Relaxed structures from a DFT study of a free-standing 0.67 nm thick (111) film of Ir (Fm-3m); 3 atomic layers, with 7.8 N atoms/nm² adsorbed in an ordered layer on the top face

They can include metastable forms, forms that only their symmetry keeps from distorting, and reference structures, such as a clean host or a free molecule. Many lattices were held, and may come from another functional.

A film (6 Ir and 1 N atoms), relaxed in PBEsol:
7
Lattice="4.0861 2.3591 0 -1.362 2.3591 0 0 0 19.4" pbc="T T F"
Ir 0.161 1.596 7.566
Ir 1.514 3.95 7.574
Ir 0.153 3.163 9.697
Ir 2.876 3.163 9.712
Ir 1.465 2.348 11.947
Ir -1.313 2.315 12.032
N 0.172 1.601 13.164

A film (6 Ir and 1 N atoms), relaxed in PBEsol:
7
Lattice="4.0861 2.3591 0 -1.362 2.3591 0 0 0 19.4" pbc="T T F"
Ir 0 1.581 7.506
Ir 2.737 1.589 7.521
Ir 1.364 0.796 9.612
Ir 2.719 3.151 9.696
Ir 0.009 0.013 11.867
Ir 1.416 2.398 11.924
N 1.31 0.764 13.068

A film (6 Ir and 1 N atoms), relaxed in r2SCAN:
7
Lattice="4.0861 2.3591 0 -1.362 2.3591 0 0 0 19.4" pbc="T T F"
Ir -0.002 1.579 7.475
Ir 2.736 1.588 7.494
Ir 1.367 0.798 9.598
Ir 2.719 3.151 9.696
Ir 0.014 0.016 11.882
Ir 1.418 2.399 11.949
N 1.303 0.761 13.1

A film (6 Ir and 1 N atoms), relaxed in r2SCAN:
7
Lattice="4.0861 2.3591 0 -1.362 2.3591 0 0 0 19.4" pbc="T T F"
Ir 0.031 1.595 7.484
Ir 2.765 1.6 7.467
Ir 1.394 0.809 9.64
Ir 2.753 3.166 9.611
Ir 4.042 2.338 11.883
Ir 1.263 2.306 11.991
N 2.769 1.603 13.118
